Relaxed structures: Zn0.625Cd0.375S0.6875Se0.125Te0.1875/Zn0.3125Mg0.6875S0.625Se0.375 on GaAs(110)

Each layer is strained to the substrate's lattice, and an alloy is one quasirandom cell.

Bulk Zn0.625Cd0.375S0.6875Se0.125Te0.1875, strained in its (110) plane (6 Cd, 11 S, 2 Se, 3 Te and 10 Zn atoms), relaxed in r2SCAN+rVV10:
32
Lattice="7.9917 0 0 0 11.302 0 0 0 8.1773" pbc="T T T"
Cd 0.047 0.082 1.025
S 1.856 9.625 1.019
S 6.078 4.409 1.057
Zn 3.971 5.481 1.097
Zn 0.028 5.771 1.08
S 1.915 4.3 1.179
S 6.114 9.777 1.151
Cd 3.94 11.003 1.176
Zn 1.909 2.865 3.045
Cd 6.053 2.879 3.091
Te 4.01 7.131 3.081
S 7.984 7.069 3.086
Zn 1.809 8.51 3.096
Zn 6.191 8.539 3.094
S 0.111 1.411 3.162
Se 3.875 1.406 3.159
S 6.068 9.981 4.939
Zn 0.039 0.009 5.042
Se 1.924 4.33 4.985
Zn 3.939 11.066 4.981
S 6.082 4.443 5.082
Zn 4.037 5.531 5.081
Zn 7.969 5.82 5.086
S 1.897 9.831 5.081
S 0.006 1.283 7.002
Te 4.028 1.256 7.094
Cd 6.153 2.999 7.139
Zn 1.824 8.513 7.098
Cd 6.144 8.598 7.086
Cd 1.881 2.96 7.206
S 0.087 6.958 7.158
Te 3.913 6.995 7.176

Bulk Zn0.3125Mg0.6875S0.625Se0.375, strained in its (110) plane (11 Mg, 10 S, 6 Se and 5 Zn atoms), relaxed in r2SCAN+rVV10:
32
Lattice="7.9917 0 0 0 11.302 0 0 0 8.0272" pbc="T T T"
S 6.019 4.22 0.935
Mg 3.985 0.077 0.986
Zn 0.019 0.151 1.001
Se 1.968 4.182 1.011
Mg 4.052 5.628 0.981
Mg 7.933 5.68 0.978
Se 1.924 9.894 0.999
Se 6.073 9.922 1.009
S 0.043 1.434 2.98
Se 3.97 1.541 3.044
Mg 6.104 2.914 2.987
S 4.019 6.975 3.031
Mg 1.982 8.334 3.026
Zn 1.908 2.845 3.077
S 7.961 6.942 3.085
Mg 6.004 8.418 3.089
Mg 4.051 0.001 5.04
Mg 7.936 0.089 5.044
S 1.896 4.203 5.017
Mg 3.989 5.55 5.04
Zn 7.98 5.589 5.02
Se 1.975 9.879 5.02
S 6.016 9.893 5.022
S 6.075 4.234 5.065
S 7.979 6.963 6.931
Se 4.006 1.599 6.993
Zn 1.892 2.868 6.965
Zn 6.085 2.922 7.02
S 4.024 7.01 7.003
Mg 1.99 8.344 7.007
Mg 6.024 8.428 6.955
S 7.969 1.498 7.074

A superlattice of the two layers (12 Cd, 22 Mg, 42 S, 16 Se, 6 Te and 30 Zn atoms), relaxed in r2SCAN:
128
Lattice="7.9917 0 0 0 11.302 0 0 0 32.409" pbc="T T T"
S 6.029 4.321 0.914
Zn 3.969 5.497 0.857
Cd 0.008 0.077 0.965
S 1.939 4.236 0.986
Zn 0.004 5.643 1.049
S 6.055 9.763 0.998
Cd 3.975 11.19 0.988
S 1.917 9.729 1.105
Zn 1.905 2.863 2.919
Te 3.993 7.092 2.923
Cd 6.03 2.881 3.015
S 7.967 7.07 2.995
Zn 6.153 8.55 2.983
S 0.093 1.415 3.11
Se 3.865 1.409 3.103
Zn 1.812 8.514 3.099
S 6.056 9.974 4.844
Se 1.91 4.334 4.867
Zn 3.926 11.059 4.905
Zn 0.025 0.016 4.999
S 6.077 4.451 5.001
Zn 4.03 5.535 4.961
Zn 7.961 5.833 5.004
S 1.884 9.831 5.056
Te 4.017 1.267 7.005
S 7.984 1.284 6.966
Cd 6.124 8.597 7
Cd 1.868 2.971 7.102
Cd 6.142 3.01 7.063
S 0.074 6.964 7.08
Te 3.897 6.986 7.079
Zn 1.813 8.515 7.054
S 1.854 9.645 9.13
Cd 0.033 0.101 9.191
S 6.072 4.414 9.166
Zn 3.967 5.49 9.195
Zn 0.023 5.768 9.168
S 6.102 9.783 9.24
S 1.909 4.305 9.269
Cd 3.938 11.03 9.275
Se 3.872 1.452 11.243
Zn 1.903 2.902 11.162
Cd 6.046 2.925 11.232
Te 4.008 7.103 11.222
S 7.981 7.072 11.166
Zn 1.815 8.504 11.182
Zn 6.181 8.535 11.178
S 0.103 1.451 11.328
S 6.068 10.032 12.981
Se 1.917 4.335 13.137
S 1.906 9.89 13.112
Zn 3.948 11.108 13.051
Zn 0.034 0.048 13.223
Zn 7.964 5.837 13.167
S 6.087 4.443 13.263
Zn 4.039 5.543 13.278
Zn 1.845 8.592 15.083
Cd 6.112 8.721 15.146
Te 4.039 1.22 15.206
S 0.068 7.088 15.152
S 7.974 1.171 15.303
Cd 1.859 2.865 15.305
Cd 6.161 2.953 15.298
Te 3.918 7.072 15.345
Mg 7.964 5.854 17.316
Se 1.863 9.765 17.28
Zn 0.03 0.083 17.396
S 6.098 4.318 17.437
Se 1.925 4.25 17.536
Se 6.102 9.881 17.526
Mg 3.943 11.179 17.537
Mg 4.062 5.577 17.62
S 0.059 1.41 19.361
Se 3.984 1.546 19.435
Mg 6.142 2.916 19.418
Mg 1.976 8.31 19.395
Zn 1.902 2.835 19.532
S 7.983 6.927 19.53
S 4.026 6.997 19.575
Mg 6.042 8.378 19.577
Mg 4.07 0.008 21.442
Mg 7.959 0.086 21.434
Se 1.998 9.876 21.388
S 1.914 4.179 21.475
S 6.088 4.215 21.504
Mg 3.997 5.523 21.523
Zn 0.012 5.568 21.461
S 6.035 9.899 21.473
Se 4.019 1.567 23.428
Zn 1.908 2.838 23.412
S 7.99 6.961 23.367
Mg 1.991 8.355 23.408
Mg 6.03 8.421 23.398
S 7.98 1.477 23.479
Zn 6.094 2.901 23.458
S 4.026 7.016 23.45
Zn 0.024 0.127 25.426
S 6.028 4.224 25.391
Mg 4.06 5.64 25.449
Se 1.928 9.878 25.448
Mg 3.989 0.049 25.452
Se 1.981 4.18 25.468
Mg 7.946 5.688 25.453
Se 6.079 9.907 25.478
S 0.044 1.414 27.397
Mg 6.101 2.893 27.424
Se 3.975 1.506 27.506
Zn 1.912 2.822 27.517
S 4.024 7.023 27.456
Mg 1.982 8.364 27.509
S 7.978 6.962 27.553
Mg 6.024 8.431 27.57
Mg 7.946 0.063 29.443
S 1.913 4.214 29.424
S 6.074 4.268 29.444
Mg 3.983 5.548 29.4
Zn 0.011 5.594 29.482
S 6.024 9.853 29.545
Mg 4.057 11.28 29.512
Se 1.98 9.841 29.572
Se 4.004 1.639 31.429
S 7.977 1.603 31.355
Zn 1.906 2.951 31.41
Zn 6.081 2.985 31.407
S 3.993 6.913 31.404
S 0.002 6.88 31.456
Mg 6.01 8.312 31.463
Mg 1.984 8.277 31.576
